Relaxed surfaces of HfO6YTiK (P21/c)

Miller indices refer to the conventional cell with roughly a = 17.9 Å, b = 5.3 Å, c = 5.5 Å, beta = 93.0°. A slab's termination, or an adsorbate's site, needn't be the most stable one. Unless it was free, the lattice is the bulk crystal's, which may come from another functional.

A (100) slab (4 Hf, 4 K, 24 O, 4 Ti and 4 Y atoms), relaxed in r2SCAN+rVV10:
40
Lattice="5.3335 0 0 0 5.5005 0 0 0 30.7974" pbc="T T F"
K 5.271 1.022 7.79
K 2.73 3.773 7.79
O 2.515 0.989 8.096
O 0.151 3.739 8.096
Ti 2.706 1.004 9.814
Ti 5.294 3.754 9.814
O 3.755 2.665 9.979
O 4.246 5.415 9.979
O 1.15 2.231 10.453
O 1.517 4.981 10.453
Y 0.101 0.726 11.854
Y 2.566 3.477 11.854
O 3.352 1.343 12.274
O 4.649 4.093 12.274
O 1.095 2.201 13.386
O 1.571 4.952 13.386
Hf 2.681 0.965 14.133
Hf 5.32 3.715 14.133
O 4.423 0.071 14.766
O 3.578 2.822 14.766
O 1.756 1.196 16.032
O 0.911 3.946 16.032
Hf 0.014 0.302 16.664
Hf 2.653 3.052 16.664
O 4.238 1.816 17.412
O 3.762 4.566 17.412
O 1.982 2.674 18.523
O 0.685 5.425 18.523
Y 2.768 0.541 18.944
Y 5.232 3.291 18.944
O 4.184 1.786 20.344
O 3.816 4.537 20.344
O 1.579 1.353 20.818
O 1.088 4.103 20.818
Ti 0.039 0.263 20.983
Ti 2.628 3.013 20.983
O 5.182 0.278 22.701
O 2.818 3.029 22.701
K 2.604 0.245 23.007
K 0.063 2.995 23.007

A (11-2) slab (20 Hf, 20 K, 120 O, 20 Ti and 20 Y atoms), relaxed in r2SCAN+rVV10:
200
Lattice="12.0017 0 0 -5.0802 17.7501 0 0 0 28.0096" pbc="T T F"
K 7.779 9.874 7.643
O 7.616 7.017 7.708
O 8.491 0.426 7.934
O 11.276 1.201 8.023
O -2.093 12.647 8.222
O 3.832 12.885 8.186
O 7.006 3.8 8.383
Hf 5.182 17.302 8.491
Ti 7.843 5.591 8.646
O 7.096 16.381 8.726
O 5.507 10.563 8.815
Y -0.678 14.22 8.849
Hf 7.772 1.957 8.885
K 5.233 7.815 8.867
K -0.638 10.421 8.886
Ti 5.373 12.318 8.861
O 0.901 15.852 8.882
Y 2.135 4.152 9.012
O 7.136 13.077 8.966
O -0.095 4.018 9.117
O 4.665 15.466 9.158
O 3.771 2.717 9.32
O 3.827 5.525 9.313
O 1.007 12.963 9.342
O 9.517 5.513 9.403
O -0.753 7.678 9.431
Y 2.784 14.44 9.459
O -2.391 15.257 9.623
Hf -0.611 2.163 9.727
O 9.346 2.672 9.681
Ti -3.123 12.54 9.71
Hf -3.319 17.038 9.652
Ti -0.552 5.996 9.769
K 2.97 10.585 9.917
O 1.305 1.303 9.963
O 1.348 6.054 9.965
O 8.806 10.807 9.984
Y 5.352 4.102 10.102
O 6.832 5.992 10.121
O 10.306 0.23 10.347
O 6.559 1.194 10.263
Y 6.462 14.779 10.446
O -1.381 17.738 10.37
K 8.924 8.109 10.528
Hf 0.59 16.981 10.501
O 5.037 12.889 10.625
O 3.308 8.041 10.705
O -1.301 12.97 10.737
Ti 3.064 6.348 10.896
Hf 3.075 1.887 11.049
O 2.164 3.715 11.11
O 0.668 10.888 11.241
Ti 0.579 12.621 11.161
O 2.5 16.353 11.151
Y 9.237 4.192 11.331
K 6.501 10.617 11.384
O 0.033 15.263 11.407
O -4.011 16.421 11.375
O 7.119 3.656 11.485
O 2.482 13.411 11.465
O 8.124 13.45 11.544
O -0.9 5.693 11.614
K 0.704 8.279 11.723
O 11.1 2.778 11.762
O 4.792 5.648 11.797
Y -2.086 14.852 11.935
Hf 4.188 17.183 11.929
O 4.667 2.747 11.975
Ti 6.657 6.338 12.089
O 6.528 8.047 12.053
O 5.037 15.374 12.068
O 8.549 6.165 12.329
Hf 6.592 1.941 12.414
Ti 4.201 12.829 12.36
K -1.771 10.819 12.46
O 4.011 11.129 12.544
O 5.59 0.098 12.625
O 8.55 1.343 12.554
Y 0.684 4.3 12.574
O 2.159 6.192 12.593
O 1.916 1.364 12.814
O 0.378 13.07 13.045
Y 1.769 15.009 12.989
O 10.92 0.148 13.144
O -1.579 8.16 13.055
K 4.189 8.502 13.113
Hf -4.211 17.328 13.232
Ti -1.759 6.463 13.319
O 5.893 13.087 13.262
O 9.503 3.949 13.545
Ti 7.774 12.95 13.506
O 7.947 11.229 13.558
O -2.216 16.55 13.561
Hf 10.282 2.091 13.658
Y 4.463 4.379 13.667
K 1.743 10.847 13.804
O -2.252 13.589 13.822
O 3.367 16.556 13.835
O 7.412 15.473 13.901
O 6.356 5.797 14.003
O 3.388 13.674 14.006
O 2.332 3.998 14.108
O 6.377 2.915 14.175
O -0.006 5.882 14.188
K 8.001 8.624 14.206
Y 5.281 15.092 14.343
O -0.042 2.921 14.449
Hf -0.538 17.38 14.351
Ti 1.97 6.521 14.503
O 1.797 8.242 14.451
O 0.241 15.522 14.464
O 3.851 6.384 14.748
Ti -0.499 13.008 14.69
Hf 1.954 2.143 14.778
O 3.904 1.573 14.865
K 5.555 10.969 14.897
Y 7.975 4.462 15.02
O 9.366 6.401 14.965
O -0.679 11.312 14.954
O 0.906 0.357 15.196
O 9.234 1.623 15.385
O 7.585 13.28 15.417
Y -2.942 15.171 15.436
O 6.274 0.378 15.455
O 5.733 8.342 15.465
K -0.487 8.652 15.55
Ti 5.543 6.642 15.65
Hf 3.152 17.53 15.595
O 1.195 13.306 15.68
O 4.707 4.097 15.942
Ti 3.087 13.133 15.921
O 3.216 11.424 15.956
O 5.077 16.724 16.035
Hf 5.556 2.288 16.081
Y -0.171 4.619 16.074
O 4.952 13.823 16.212
O -1.356 16.693 16.247
K -2.962 11.192 16.286
O -1.358 13.778 16.396
O 1.62 6.021 16.466
O 7.262 6.06 16.545
O 2.625 15.815 16.524
O 1.753 3.05 16.634
O 9.71 4.208 16.602
K 3.243 8.855 16.626
Y 0.507 15.279 16.678
Ti 9.165 6.85 16.849
O 9.076 8.583 16.769
O 7.244 3.118 16.858
O -4.422 15.756 16.899
Hf 6.669 17.584 16.96
Ti 6.68 13.124 17.114
O -0.957 6.501 17.272
O 6.435 11.43 17.304
O 4.707 6.582 17.385
Hf 9.154 2.49 17.509
K 0.82 11.363 17.482
O 11.125 1.733 17.64
Y 3.282 4.692 17.564
O 8.265 0.527 17.746
O 4.518 1.491 17.662
O 2.912 13.479 17.889
Y 4.392 15.37 17.908
O 1.518 0.418 18.047
O 0.938 8.664 18.025
O -3.606 13.417 18.045
K 6.774 8.886 18.092
Ti -1.706 13.476 18.241
Ti 0.865 6.931 18.299
O 0.398 16.799 18.329
Hf -1.647 17.308 18.282
Hf 1.061 2.433 18.358
O 0.133 4.214 18.387
Y 6.96 5.031 18.551
O -1.505 11.793 18.578
O 0.227 13.958 18.607
O 8.737 6.508 18.668
O 5.917 13.946 18.697
O 5.973 16.754 18.689
O 5.079 4.005 18.852
O -2.163 15.453 18.893
O 2.608 6.394 19.043
Y 7.609 15.319 18.997
O 8.843 3.619 19.127
Ti 4.371 7.153 19.148
K -1.62 9.05 19.124
K 4.511 11.656 19.143
Hf 1.972 17.514 19.125
Y 10.422 5.251 19.161
O 4.237 8.909 19.194
O 2.648 3.09 19.283
Ti 1.9 13.88 19.363
Hf 4.562 2.17 19.519
O 2.738 15.671 19.626
O 5.912 6.586 19.823
O -0.165 6.824 19.788
O 3.548 0.52 19.987
O 6.333 1.295 20.076
O 2.128 12.454 20.301
K 1.965 9.597 20.367

A (011) slab (12 Hf, 12 K, 72 O, 12 Ti and 12 Y atoms), relaxed in r2SCAN+rVV10:
120
Lattice="7.6617 0 0 -0.5324 17.6676 0 0 0 25.6181" pbc="T T F"
K 2.927 7.364 7.688
O 1.059 2.038 7.812
O 4.419 5.156 7.813
O 4.652 15.724 7.807
K 6.674 7.574 7.925
O 3.805 0.633 7.957
O 1.198 4.79 8.013
O 4.713 12.373 7.956
O 2.978 10.015 8.058
O 6.617 10.249 8.113
O 7.006 14.113 8.134
Y 2.914 3.318 8.218
Y 7.059 3.448 8.163
Ti 6.641 11.963 8.249
Ti 2.894 11.702 8.267
O 1.019 12.082 8.303
Hf 6.5 16.015 8.408
Hf 2.824 16.384 8.365
O 0.781 16.788 8.551
O 2.583 14.438 8.937
O 5.046 2.953 8.989
O 6.609 0.35 9.072
O 6.744 5.251 9.478
Hf 0.961 1.024 9.571
Ti 4.81 5.385 9.582
Hf 4.81 1.1 9.675
O 1.147 7.194 9.66
Ti 1.017 5.471 9.8
O 4.708 7.124 9.776
Y 4.601 13.814 9.755
K 1.002 9.819 9.919
Y 0.796 13.751 9.942
O 2.911 4.748 10.047
K 4.813 9.773 10.041
O 2.747 1.899 10.082
O 0.049 2.75 10.083
O 3.152 11.967 10.089
O 6.492 12.321 10.097
O 3.334 16.869 10.219
O 6.258 15.404 10.261
O 0.479 0.255 11.553
O 5.087 1.79 11.604
O 5.097 4.722 11.743
O 0.715 5.159 11.689
K 2.935 7.331 11.749
K 6.774 7.31 11.651
O 1.009 12.327 11.732
O 3.682 14.226 11.726
O 1.054 15.283 11.746
Y 3.194 3.318 11.832
O 6.871 9.971 11.852
Y 6.871 3.297 11.988
O 2.81 9.971 12.048
Ti 2.944 11.687 12.019
Ti 6.743 11.68 12.054
Hf 2.906 16.046 12.099
Hf 6.739 16.082 12.155
O 4.868 11.86 12.284
O 4.863 16.742 12.638
O 1.297 2.815 12.847
O 6.541 14.181 12.772
O 2.975 0.254 12.981
O 2.97 5.136 13.334
Hf 1.099 0.915 13.463
Hf 4.932 0.95 13.519
Ti 1.094 5.317 13.565
Ti 4.894 5.309 13.599
O 5.028 7.026 13.57
Y 0.967 13.699 13.63
O 0.967 7.025 13.766
Y 4.643 13.679 13.786
O 6.784 1.713 13.872
O 4.156 2.771 13.892
O 6.829 4.67 13.887
K 4.903 9.666 13.869
O 7.123 11.838 13.929
O 2.741 12.275 13.875
K 1.064 9.686 13.967
O 2.751 15.206 14.014
O -0.303 16.742 14.065
O 4.503 0.127 15.399
O 1.58 1.592 15.357
O 1.346 4.675 15.521
O 4.686 5.03 15.529
O 0.127 14.246 15.535
O 5.091 15.097 15.536
K 3.024 7.223 15.577
O 4.927 12.249 15.571
Y 7.042 3.245 15.677
K 6.836 7.177 15.699
O 3.13 9.873 15.842
Ti 6.821 11.526 15.818
Y 3.237 3.183 15.863
Hf 3.027 15.897 15.943
O 6.69 9.802 15.958
Ti 3.028 11.612 16.036
Hf 6.877 15.972 16.047
O 1.094 11.746 16.14
O 1.229 16.646 16.546
O 2.792 14.044 16.629
O 5.255 2.558 16.682
O 7.057 0.208 17.068
Hf 1.338 0.981 17.21
Hf 5.013 0.613 17.253
O 6.819 4.915 17.316
Ti 1.197 5.034 17.369
Ti 4.943 5.295 17.351
Y 4.924 13.678 17.4
O 0.832 2.883 17.484
O 1.221 6.748 17.505
Y 0.779 13.548 17.455
O 4.86 6.981 17.56
O 6.639 12.206 17.605
O 3.125 4.623 17.662
K 1.163 9.423 17.693
O 4.033 16.364 17.662
O 3.186 1.272 17.811
O 3.418 11.84 17.805
O 6.778 14.958 17.806
K 4.911 9.633 17.93

A (010) slab (8 Hf, 8 K, 48 O, 8 Ti and 8 Y atoms), relaxed in r2SCAN+rVV10 with the first 32 atoms held:
80
Lattice="5.5005 0 0 -0.7415 17.6601 0 0 0 25.8727" pbc="T T F"
O 4.09 14.536 10.921
O 1.021 7.303 11.442
Y 4.033 3.546 11.505
K 1.02 10.041 11.522
Hf 1.045 1.265 11.615
Ti 1.009 5.582 11.639
Ti 3.75 12.078 11.567
Hf 3.714 16.395 11.591
K 3.739 7.619 11.684
Y 0.726 14.114 11.701
O 3.738 10.357 11.764
O 0.669 3.124 12.285
O 4.688 0.634 12.514
O 4.861 5.415 12.703
O 2.198 15.648 12.697
O 2.23 12.718 12.759
O -0.52 12.718 13.113
O 2.11 5.415 13.17
O -0.552 15.648 13.176
O 1.937 0.634 13.359
O 3.419 3.124 13.588
O 0.988 10.357 14.108
Ti 3.76 5.582 14.233
K 0.988 7.619 14.188
Y 3.476 14.114 14.172
Hf 3.795 1.265 14.258
Ti 0.999 12.078 14.306
Hf 0.964 16.395 14.282
Y 1.283 3.546 14.368
O 3.771 7.303 14.431
K 3.771 10.041 14.351
O 1.34 14.536 14.952
O 1.945 4.979 7.845
O -0.336 12.665 7.95
O 2.079 0.579 8.006
O 4.65 15.967 8.208
O 4.159 3.285 8.301
K 0.934 7.408 8.573
K 3.748 9.984 8.604
O 3.777 6.935 8.7
Ti 3.437 5.229 8.815
O 0.963 10.277 8.815
Y 3.748 14.115 8.84
Hf 3.617 1.357 8.986
Y 0.85 3.499 8.966
Hf 0.824 16.514 8.99
Ti 0.902 12.004 9.064
O 1.518 14.653 9.373
O 2.734 12.25 9.905
O 2.757 17.225 10.014
O 5.263 1.842 10.129
O 5.271 4.913 10.149
O 2.46 2.17 10.367
O 2.477 4.896 10.447
O -0.045 12.247 10.63
O 0.114 16.977 10.8
O 2.865 16.977 15.073
O 2.705 12.247 15.243
O 5.228 4.896 15.426
O 5.21 2.17 15.505
O 2.513 1.842 15.743
O 2.521 4.913 15.724
O 0.007 17.225 15.858
O -0.016 12.25 15.967
O 4.268 14.653 16.499
Ti 3.653 12.004 16.808
Hf 0.866 1.357 16.886
Y 3.601 3.499 16.907
Hf 3.574 16.514 16.883
Y 0.998 14.115 17.033
Ti 0.686 5.229 17.058
O 3.713 10.277 17.058
O 1.027 6.935 17.173
K 3.684 7.408 17.3
K 0.998 9.984 17.268
O 1.408 3.285 17.572
O 1.9 15.967 17.665
O 4.83 0.579 17.867
O 2.415 12.665 17.923
O 4.695 4.979 18.027

A (012) slab (20 Hf, 20 K, 120 O, 20 Ti and 20 Y atoms), relaxed in r2SCAN+rVV10:
200
Lattice="12.0017 0 0 -0.3399 17.6724 0 0 0 28.4759" pbc="T T F"
O 9.939 12.278 7.736
O 3.819 12.385 7.675
K 11.367 10.225 7.843
O 3.422 17.641 8.14
O 5.369 10.011 8.21
Ti 5.363 11.713 8.292
O 6.533 0.748 8.354
O 7.142 12.442 8.584
Y 11.346 13.696 8.625
Hf 5.192 16.706 8.58
O 7.11 15.791 8.697
O 2.8 6.463 8.795
K 3.022 9.371 8.788
O 1 12.312 8.834
O 0.927 15.279 8.801
O 2.25 3.226 9.043
O 4.677 14.82 9.027
Ti 8.904 11.854 9.159
Y 2.845 13.67 9.159
Hf 3.038 1.348 9.291
O 8.977 10.111 9.26
Ti 3.1 4.946 9.534
K 8.893 7.484 9.464
O 9.572 14.534 9.509
Y 9.406 3.427 9.724
Hf 8.681 16.309 9.731
O 7.162 3.361 9.814
O 11.061 2.018 9.859
O 4.986 12.15 10.125
Hf 6.634 1.436 10.18
O 4.59 1.979 10.196
O 11.083 4.814 10.171
Y 6.476 13.95 10.191
O 8.581 0.62 10.287
O 4.787 4.803 10.285
O 0.699 9.916 10.324
O 10.749 12.134 10.265
K 0.701 7.177 10.402
O 6.596 6.895 10.542
K 6.562 9.646 10.464
O 10.625 16.891 10.534
O 5.226 17.148 10.518
O 1.834 0.455 10.593
Ti 0.621 11.646 10.557
Hf 0.623 16.143 10.557
Ti 6.693 5.162 10.719
Y 0.617 3.304 10.804
O 8.628 5.244 10.845
O 2.466 12.412 11.029
O 2.133 5.134 11.075
O 2.508 15.41 11.128
O 8.141 12.481 11.157
O 0.035 14.326 11.204
O 7.96 15.486 11.349
Hf 10.355 0.985 11.48
K 4.234 7.229 11.701
K 10.273 9.814 11.669
O 4.053 9.979 11.721
Y 9.934 13.809 11.704
O 9.464 2.826 11.767
O 10.477 7.125 11.826
Ti 4.206 11.698 11.786
Ti 10.308 5.393 11.874
O 5.074 14.351 11.902
Y 4.481 3.241 12.05
Hf 4.197 16.132 11.986
O 2.361 2.73 12.183
O 6.351 1.799 12.278
O 11.933 1.738 12.5
O 6.37 4.686 12.503
O 0.371 11.854 12.512
O 0.047 4.647 12.667
Y 1.769 13.806 12.722
Hf 1.858 0.883 12.834
O 7.945 9.99 12.8
O 5.885 11.87 12.756
O 0.512 16.71 12.78
O 3.817 0.286 12.866
K 7.961 7.258 13.038
K 1.773 9.598 12.983
Ti 7.767 11.707 12.965
O 9.168 0.249 13.119
Ti 1.933 5.25 13.073
O 1.786 6.962 13.184
Y 7.953 3.178 13.288
O 3.817 5.073 13.287
Hf 7.775 16.094 13.303
O 5.836 16.695 13.303
O 9.75 12.304 13.406
O 9.417 5.074 13.535
O 9.777 15.282 13.526
O 3.388 12.331 13.568
O 7.4 14.167 13.727
O 3.361 15.241 13.775
Hf 5.539 0.866 14.068
K 5.548 9.594 14.121
Ti 11.512 11.63 14.146
Y 5.269 13.71 14.086
O 4.779 2.741 14.225
O 11.33 9.914 14.222
Ti 5.493 5.222 14.33
O 5.675 6.938 14.254
O 0.224 14.111 14.251
Y 11.736 3.142 14.39
K 11.457 7.258 14.354
Hf 11.467 15.986 14.408
O 1.643 1.611 14.701
O 9.605 2.685 14.749
O 7.229 1.57 14.95
O 1.616 4.521 14.908
O 7.588 11.778 14.941
O 7.255 4.548 15.07
O 11.169 0.157 15.173
Hf 9.23 0.758 15.172
O 1.186 11.779 15.189
Y 9.052 13.673 15.188
O 3.218 9.89 15.292
K 9.044 9.594 15.437
Ti 3.07 11.602 15.403
O 7.837 16.603 15.357
Ti 9.238 5.145 15.511
K 3.23 7.254 15.493
Hf 3.146 15.969 15.642
O 1.187 16.566 15.61
O 4.491 0.142 15.696
O 11.12 4.982 15.72
O 9.061 6.862 15.676
Y 3.235 3.046 15.754
O 4.956 12.205 15.809
O 4.633 4.998 15.964
O 10.636 12.166 15.973
O 5.072 15.114 15.976
O 10.654 15.053 16.198
O 2.642 14.122 16.293
Y 0.522 13.61 16.426
Hf 0.806 0.72 16.49
O 11.931 2.501 16.574
O 6.528 9.727 16.65
Ti 6.697 11.459 16.602
Ti 0.798 5.154 16.69
O 7.542 14.026 16.709
Y 7.071 3.043 16.772
O 0.95 6.873 16.755
K 6.732 7.038 16.807
K 0.769 9.623 16.775
Hf 6.65 15.866 16.996
O 9.046 1.365 17.127
O 2.496 1.442 17.348
O 4.969 2.526 17.272
O 8.865 4.371 17.319
O 2.538 4.44 17.447
O 2.87 11.717 17.401
O 8.377 11.608 17.63
Y 4.386 13.547 17.672
Ti 10.312 11.69 17.757
Hf 4.381 0.709 17.919
Ti 4.382 5.206 17.919
O 10.409 9.957 17.933
O 3.17 16.397 17.883
O 6.04 17.634 17.941
K 10.443 7.206 18.012
O 11.44 17.377 17.958
K 4.303 9.675 18.074
O 6.256 4.718 18.211
O 4.304 6.936 18.152
O 0.217 12.049 18.191
O 8.425 16.232 18.189
Y 10.529 2.902 18.285
O 5.922 12.038 18.305
O 0.414 14.873 18.279
Hf 10.371 15.416 18.296
O 0.018 4.702 18.351
O 5.944 14.833 18.617
Hf 8.325 0.543 18.745
O 9.844 13.491 18.662
Y 7.599 13.425 18.752
Ti 1.904 11.906 18.942
O 7.433 2.318 18.967
K 8.112 9.368 19.012
O 8.029 6.741 19.216
Hf 1.966 15.504 19.185
Y 2.159 3.181 19.317
Ti 8.101 4.998 19.317
O 0.327 2.032 19.449
O 2.754 13.626 19.433
O 4.004 4.54 19.642
O 4.076 1.573 19.675
K 1.982 7.481 19.687
O 2.204 10.389 19.681
O 9.895 1.061 19.779
Hf 11.813 0.146 19.896
Y 5.659 3.156 19.851
O 9.863 4.41 19.892
O 10.472 16.104 20.122
Ti 11.643 5.139 20.184
O 11.636 6.841 20.266
O 1.242 16.883 20.336
K 5.638 6.627 20.633
O 7.066 4.574 20.74
O 1.185 4.467 20.801

A (001) slab (8 Hf, 8 K, 48 O, 8 Ti and 8 Y atoms), relaxed in r2SCAN+rVV10:
80
Lattice="5.3335 0 0 0 17.6756 0 0 0 26.579" pbc="T T F"
O 1.432 2.224 7.983
O 3.905 12.794 8.111
O 4.018 0.207 8.231
O 0.842 15.11 8.192
O 4.295 5.318 8.304
K 2.411 10.138 8.784
K 0.093 7.711 8.863
Hf 5.278 16.6 9.011
Y 0.192 3.584 9.064
Hf 2.645 1.347 9.184
Y 2.533 14.166 9.167
O 2.735 7.464 9.303
O 4.952 10.335 9.262
Ti 4.971 12.083 9.34
Ti 3.035 5.757 9.485
O 3.611 3.006 9.79
O 1.564 17.338 9.87
O 1.401 12.437 9.998
O 4.088 15.606 10.268
O 1.362 5.05 10.376
O 1.222 2.198 10.691
O 3.974 12.788 10.776
O 3.964 5.538 11.07
O 3.787 0.598 11.152
O 1.779 14.776 11.256
Hf 2.603 16.611 11.593
Y 2.689 3.592 11.784
Ti 2.398 12.27 11.839
O 0.382 7.49 11.94
K 2.94 7.892 11.95
K 5.233 10.131 11.901
O 2.586 10.565 11.911
Y 5.087 14.357 12.044
Hf 0.049 1.405 12.112
Ti 0.229 5.786 12.052
O 4.721 3.263 12.524
O 0.973 17.266 12.604
O 0.807 12.46 12.843
O 3.69 15.894 13.137
O 1.767 5.167 13.184
O 1.643 2.243 13.442
O 3.567 12.97 13.395
O 4.526 5.677 13.736
O 4.36 0.871 13.975
O 0.613 14.874 14.055
Y 0.246 3.78 14.535
Ti 5.105 12.351 14.527
Hf 5.284 16.732 14.467
K 2.394 10.245 14.629
O 4.951 10.647 14.639
Ti 2.936 5.867 14.74
O 2.747 7.572 14.668
K 0.1 8.006 14.678
Y 2.645 14.545 14.795
Hf 2.731 1.526 14.986
O 3.555 3.361 15.323
O 1.547 17.539 15.427
O 1.369 12.599 15.509
O 1.359 5.349 15.803
O 4.111 15.94 15.888
O 3.972 13.088 16.203
O 1.246 2.532 16.311
O 3.933 5.7 16.581
O 3.77 0.799 16.709
O 1.723 15.131 16.789
Ti 2.299 12.38 17.094
Ti 0.362 6.054 17.239
O 0.381 7.802 17.317
O 2.599 10.673 17.276
Y 2.8 3.971 17.412
Hf 2.689 16.791 17.395
Y 5.142 14.553 17.515
Hf 0.055 1.537 17.568
K 5.24 10.427 17.716
K 2.922 8 17.795
O 1.316 0.254 18.348
O 1.039 12.819 18.275
O 4.492 3.027 18.387
O 1.429 5.343 18.468
O 3.901 15.913 18.596

A (11-2) slab (20 Hf, 20 K, 120 O, 20 Ti and 20 Y atoms), relaxed in r2SCAN+rVV10:
200
Lattice="12.0017 0 0 -5.0802 17.7501 0 0 0 27.6835" pbc="T T F"
O 7.556 6.541 7.255
O 8.497 0.247 7.762
O 11.273 1.077 7.843
K 1.876 7.739 7.971
O 3.799 12.811 8.142
O 6.963 3.558 8.152
O -2.083 12.618 8.182
Ti 7.866 5.31 8.343
Hf 5.195 17.17 8.34
O 7.105 16.279 8.603
Hf 7.78 1.782 8.706
K 5.613 7.894 8.701
K -0.834 10.414 8.737
Y 2.147 3.927 8.791
Ti 5.354 12.236 8.806
Y -0.678 14.16 8.787
O 0.906 15.784 8.788
O -0.094 3.901 8.885
O 5.351 10.51 8.915
O 3.812 5.378 8.989
O -0.579 7.534 8.981
O 7.116 13.01 8.968
O 3.804 2.559 9.139
O 9.574 5.411 9.12
O 4.67 15.384 9.092
O 0.999 12.896 9.301
Y 2.788 14.356 9.4
Hf 11.373 2.056 9.534
O 9.335 2.601 9.456
Ti -0.553 5.844 9.476
Hf -3.325 16.964 9.528
O 1.385 5.898 9.621
O -2.403 15.191 9.555
Ti -3.134 12.492 9.651
O 1.322 1.26 9.768
Y 5.361 3.991 9.849
O 6.884 5.844 9.822
K 8.939 8.056 10.049
K 2.962 10.656 9.972
O 8.872 10.797 10.038
O 6.57 1.103 10.122
O 10.297 0.167 10.183
O 3.229 7.928 10.256
O -1.387 17.651 10.261
Y 6.458 14.71 10.375
Hf 0.592 16.91 10.394
Ti 3.087 6.223 10.597
O 5.002 12.869 10.58
O -1.305 12.948 10.701
Hf 3.098 1.802 10.903
O 2.213 3.658 10.904
Y 9.238 4.143 11.092
Ti 0.55 12.572 11.114
O 2.5 16.291 11.051
O 0.631 10.838 11.201
O 7.119 3.615 11.29
O -0.867 5.655 11.324
K 6.554 10.621 11.311
O 0.037 15.216 11.331
O -4.03 16.397 11.261
O 2.469 13.352 11.43
O 11.099 2.737 11.547
O 4.798 5.596 11.485
K 0.698 8.215 11.508
O 8.113 13.431 11.529
O 6.537 7.979 11.655
O 4.682 2.701 11.781
Ti 6.691 6.273 11.765
Hf 4.191 17.136 11.793
Y -2.088 14.821 11.863
O 8.578 6.144 12.024
O 5.035 15.339 11.998
Hf 6.605 1.906 12.24
Y 0.694 4.26 12.33
O 2.177 6.152 12.281
Ti 4.205 12.807 12.317
O 8.56 1.315 12.371
K -1.791 10.809 12.41
O 5.589 0.075 12.498
O 4.028 11.106 12.529
O 1.911 1.334 12.637
O -1.574 8.141 12.763
K 4.199 8.448 12.756
Y 1.768 14.981 12.912
O 10.92 0.14 12.993
Ti -1.752 6.45 13.039
O 0.366 13.052 13.005
Hf -4.22 17.308 13.103
O 5.881 13.086 13.239
O 9.511 3.95 13.306
Y 4.481 4.375 13.412
Hf 10.281 2.089 13.459
Ti 7.763 12.964 13.461
O -2.223 16.547 13.455
O 7.934 11.246 13.555
O 6.367 5.799 13.703
O 3.36 16.559 13.708
K 1.76 10.879 13.801
O -2.265 13.6 13.789
O 7.401 15.471 13.815
O 2.343 4 13.869
O 0.007 5.871 13.894
K 7.984 8.592 13.883
O 6.384 2.912 13.976
O 3.377 13.672 13.98
O 1.81 8.226 14.128
O -0.034 2.924 14.228
Ti 1.981 6.507 14.222
Hf -0.537 17.382 14.225
Y 5.263 15.096 14.271
O 3.863 6.385 14.444
O 0.233 15.521 14.377
Hf 1.962 2.163 14.581
Ti -0.506 13.021 14.645
O 3.904 1.581 14.69
O 9.378 6.419 14.679
Y 7.976 4.49 14.772
K 5.545 11.023 14.927
O -0.684 11.33 14.921
O 0.912 0.387 15.047
O 9.236 1.646 15.185
O 5.716 8.365 15.155
O 6.264 0.406 15.313
K -0.467 8.662 15.274
Ti 5.539 6.664 15.367
O 7.567 13.319 15.403
Y -2.952 15.212 15.353
Hf 3.139 17.565 15.444
O 4.709 4.132 15.686
O 1.166 13.327 15.659
Y -0.17 4.65 15.82
Hf 5.553 2.336 15.89
Ti 3.053 13.198 15.919
O 5.062 16.771 15.902
O 3.207 11.492 16.028
O -1.355 16.734 16.137
O 1.631 6.04 16.154
K -2.955 11.256 16.176
O 4.946 13.875 16.199
O 7.275 6.119 16.253
O 1.773 3.074 16.422
O 9.707 4.255 16.353
K 3.19 8.85 16.373
O -1.39 13.816 16.359
O 2.625 15.856 16.393
O 9.113 8.633 16.482
O 7.244 3.181 16.633
Ti 9.194 6.899 16.57
Y 0.506 15.328 16.592
O -4.471 15.813 16.78
Hf 6.646 17.669 16.78
O -0.953 6.524 16.983
O 4.742 6.602 17.104
Ti 6.657 13.248 17.086
Hf 9.152 2.561 17.289
Y 3.286 4.761 17.308
O 11.131 1.82 17.422
O 6.515 11.543 17.428
O 4.527 1.554 17.501
O 8.255 0.618 17.562
O 0.872 8.674 17.646
K 0.805 11.415 17.634
K 6.782 8.815 17.711
Y 4.383 15.48 17.834
O 1.501 0.461 17.916
O 2.859 13.627 17.862
Ti 0.876 6.98 18.033
O 0.145 4.28 18.128
O -3.642 13.573 18.062
Hf -1.629 17.415 18.15
Hf 1.068 2.507 18.156
Ti -1.704 13.627 18.208
O 0.409 16.87 18.228
Y 6.956 5.115 18.283
O 8.745 6.575 18.382
O 5.94 16.912 18.545
O 5.074 4.087 18.591
O 0.17 14.06 18.563
O 2.628 6.462 18.715
O -1.679 11.937 18.703
O 5.932 14.093 18.694
O 4.393 8.961 18.768
O -2.164 15.57 18.798
O 8.838 3.687 18.895
Y 10.422 5.311 18.897
Ti 4.39 7.235 18.878
K -1.424 9.057 18.947
Y -4.405 15.544 18.892
K 4.131 11.577 18.982
Hf 1.964 17.689 18.978
O 2.639 3.192 19.081
Hf 4.548 2.301 19.343
Ti 1.878 14.161 19.341
O 5.945 6.66 19.541
O -0.175 6.853 19.501
O 2.78 15.913 19.531
K 7.868 11.732 19.713
O 3.551 0.644 19.841
O 6.327 1.474 19.921
O 2.188 12.93 20.429
